Relaxed crystal structures

TiZnAl2 (P4/mmm), relaxed in revTPSS:
{"group": "P4/mmm", "cell": {"a": 3.934, "c": 3.852}, "sites": [["Ti", "1a", 0, 0, 0], ["Zn", "1c", 0.5, 0.5, 0], ["Al", "2e", 0, 0.5, 0.5]]}

NbZnGa2 (I4/mmm), relaxed in revTPSS:
{"group": "I4/mmm", "cell": {"a": 3.77, "c": 8.612}, "sites": [["Nb", "2a", 0, 0, 0], ["Zn", "2b", 0, 0, 0.5], ["Ga", "4d", 0, 0.5, 0.25]]}

NbZnAl2 (I4/mmm), relaxed in r2SCAN:
{"group": "I4/mmm", "cell": {"a": 3.817, "c": 8.663}, "sites": [["Nb", "2a", 0, 0, 0], ["Zn", "2b", 0, 0, 0.5], ["Al", "4d", 0, 0.5, 0.25]]}

IrPtZn2 (P4/mmm), relaxed in revTPSS:
{"group": "P4/mmm", "cell": {"a": 4.192, "c": 3.087}, "sites": [["Ir", "1a", 0, 0, 0], ["Pt", "1c", 0.5, 0.5, 0], ["Zn", "2e", 0, 0.5, 0.5]]}

IrPtZn2 (P4/mmm), relaxed in r2SCAN:
{"group": "P4/mmm", "cell": {"a": 4.207, "c": 3.116}, "sites": [["Ir", "1a", 0, 0, 0], ["Pt", "1c", 0.5, 0.5, 0], ["Zn", "2e", 0, 0.5, 0.5]]}

NbZn2Ga (P4/mmm), relaxed in revTPSS:
{"group": "P4/mmm", "cell": {"a": 3.853, "c": 3.96}, "sites": [["Nb", "1a", 0, 0, 0], ["Ga", "1c", 0.5, 0.5, 0], ["Zn", "2e", 0, 0.5, 0.5]]}

VZn2Ga (P4/mmm), relaxed in r2SCAN:
{"group": "P4/mmm", "cell": {"a": 3.769, "c": 3.917}, "sites": [["V", "1a", 0, 0, 0], ["Ga", "1c", 0.5, 0.5, 0], ["Zn", "2e", 0, 0.5, 0.5]]}

TiCuZn2 (P4/mmm), relaxed in r2SCAN:
{"group": "P4/mmm", "cell": {"a": 3.834, "c": 3.88}, "sites": [["Ti", "1a", 0, 0, 0], ["Cu", "1c", 0.5, 0.5, 0], ["Zn", "2e", 0, 0.5, 0.5]]}

VZn2Al (P4/mmm), relaxed in revTPSS:
{"group": "P4/mmm", "cell": {"a": 3.758, "c": 3.838}, "sites": [["V", "1a", 0, 0, 0], ["Al", "1c", 0.5, 0.5, 0], ["Zn", "2e", 0, 0.5, 0.5]]}

NbZn2Al (P42/mmc), relaxed in r2SCAN:
{"group": "P4_2/mmc", "cell": {"a": 3.931, "c": 7.791}, "sites": [["Nb", "2e", 0, 0, 0.25], ["Zn", "2f", 0.5, 0.5, 0.25], ["Al", "2c", 0, 0.5, 0], ["Zn", "2d", 0, 0.5, 0.5]]}

NbZn2Al (P3m1), relaxed in r2SCAN:
{"group": "P3m1", "cell": {"a": 5.116, "c": 8.026}, "sites": [["Zn", "1b", "1/3", "2/3", 0.063], ["Nb", "1b", "1/3", "2/3", 0.4371], ["Nb", "1c", "2/3", "1/3", 0.5673], ["Nb", "1c", "2/3", "1/3", 0.9167], ["Zn", "1a", 0, 0, -0.0048], ["Zn", "1a", 0, 0, 0.4834], ["Zn", "3d", 0.8268, 0.1732, 0.2429], ["Al", "3d", 0.1702, 0.8298, 0.7417]]}
